Relaxed crystal structures

Li2Co2(PO4)(P2O7) (Cm), relaxed in r2SCAN+U:
{"group": "Cm", "cell": {"a": 8.051, "b": 5.339, "c": 8.995, "beta": 89.9}, "sites": [["Li", "2a", 0, 0, 0], ["Li", "2a", 0.3181, 0, 0.5138], ["Co", "2a", 0.3281, 0, 0.19], ["Co", "2a", 0.3232, 0, 0.8287], ["P", "2a", 0.6682, 0, 0.0153], ["P", "2a", 0.9517, 0, 0.6667], ["P", "2a", 0.9601, 0, 0.3491], ["O", "2a", 0.057, 0, 0.5057], ["O", "2a", 0.0758, 0, 0.7929], ["O", "2a", 0.0881, 0, 0.2229], ["O", "2a", 0.5574, 0, 0.1547], ["O", "2a", 0.5654, 0, 0.8772], ["O", "4b", 0.2863, 0.2664, 0.0205], ["O", "4b", 0.3517, 0.2612, 0.6614], ["O", "4b", 0.3566, 0.2616, 0.346]]}

Li2Co2(PO4)(P2O7) (P1), relaxed in r2SCAN+U:
{"group": "P1", "cell": {"a": 4.845, "b": 5.031, "c": 9.761, "alpha": 93.61, "beta": 97.02, "gamma": 63.07}, "sites": [["Li", "1a", 0.937, 0.909, 0.294], ["Li", "1a", 0.7803, 0.0636, 0.718], ["Co", "1a", 0.944, 0.0484, 0.9945], ["Co", "1a", 0.7063, 0.5331, 0.5224], ["P", "1a", 0.3375, 0.402, 0.1519], ["P", "1a", 0.35, 0.1744, 0.4344], ["P", "1a", 0.5542, 0.7068, 0.8349], ["O", "1a", 0.1638, 0.2724, 0.0559], ["O", "1a", 0.2193, 0.7342, 0.1374], ["O", "1a", 0.6877, 0.222, 0.1625], ["O", "1a", 0.2507, 0.4009, 0.3095], ["O", "1a", 0.6052, 0.8714, 0.395], ["O", "1a", 0.0525, 0.1575, 0.4576], ["O", "1a", 0.4591, 0.3239, 0.5544], ["O", "1a", 0.6535, 0.7489, 0.6952], ["O", "1a", 0.7142, 0.8348, 0.9466], ["O", "1a", 0.6574, 0.3759, 0.8585], ["O", "1a", 0.1986, 0.885, 0.8316]]}

Li2Co2(PO4)(P2O7) (P1), relaxed in r2SCAN+U:
{"group": "P1", "cell": {"a": 4.913, "b": 4.934, "c": 10.317, "alpha": 80.32, "beta": 81.94, "gamma": 64.16}, "sites": [["Li", "1a", 0.98, 0.972, 0.244], ["Li", "1a", 0.0582, 0.0921, 0.6994], ["Co", "1a", 0.018, 0.0408, 0.9687], ["Co", "1a", 0.6712, 0.977, 0.5113], ["P", "1a", 0.3463, 0.3538, 0.1236], ["P", "1a", 0.0377, 0.3519, 0.4013], ["P", "1a", 0.7019, 0.738, 0.8185], ["O", "1a", 0.224, 0.2431, 0.0284], ["O", "1a", 0.2093, 0.6946, 0.1196], ["O", "1a", 0.6886, 0.2084, 0.1197], ["O", "1a", 0.2429, 0.2218, 0.2712], ["O", "1a", 0.9649, 0.6861, 0.3934], ["O", "1a", 0.7538, 0.3033, 0.4021], ["O", "1a", 0.2238, 0.1569, 0.5172], ["O", "1a", 0.8103, 0.8738, 0.6857], ["O", "1a", 0.8074, 0.8324, 0.9295], ["O", "1a", 0.8424, 0.3908, 0.8242], ["O", "1a", 0.3543, 0.8667, 0.8272]]}

Li2Co2(PO4)(P2O7) (P1), relaxed in r2SCAN:
{"group": "P1", "cell": {"a": 4.908, "b": 4.931, "c": 10.301, "alpha": 80.46, "beta": 82.04, "gamma": 64.25}, "sites": [["Li", "1a", 0.98, 0.972, 0.244], ["Li", "1a", 0.0568, 0.092, 0.6993], ["Co", "1a", 0.0161, 0.0404, 0.969], ["Co", "1a", 0.6702, 0.9759, 0.5111], ["P", "1a", 0.3442, 0.3539, 0.1241], ["P", "1a", 0.036, 0.353, 0.4024], ["P", "1a", 0.6996, 0.7375, 0.8176], ["O", "1a", 0.2213, 0.2432, 0.0284], ["O", "1a", 0.2084, 0.6943, 0.12], ["O", "1a", 0.6863, 0.2068, 0.1208], ["O", "1a", 0.2375, 0.2229, 0.2714], ["O", "1a", 0.9629, 0.6878, 0.3939], ["O", "1a", 0.7516, 0.3037, 0.405], ["O", "1a", 0.2252, 0.159, 0.5177], ["O", "1a", 0.8079, 0.8737, 0.6846], ["O", "1a", 0.8071, 0.834, 0.9279], ["O", "1a", 0.8408, 0.3909, 0.8235], ["O", "1a", 0.3525, 0.867, 0.8267]]}
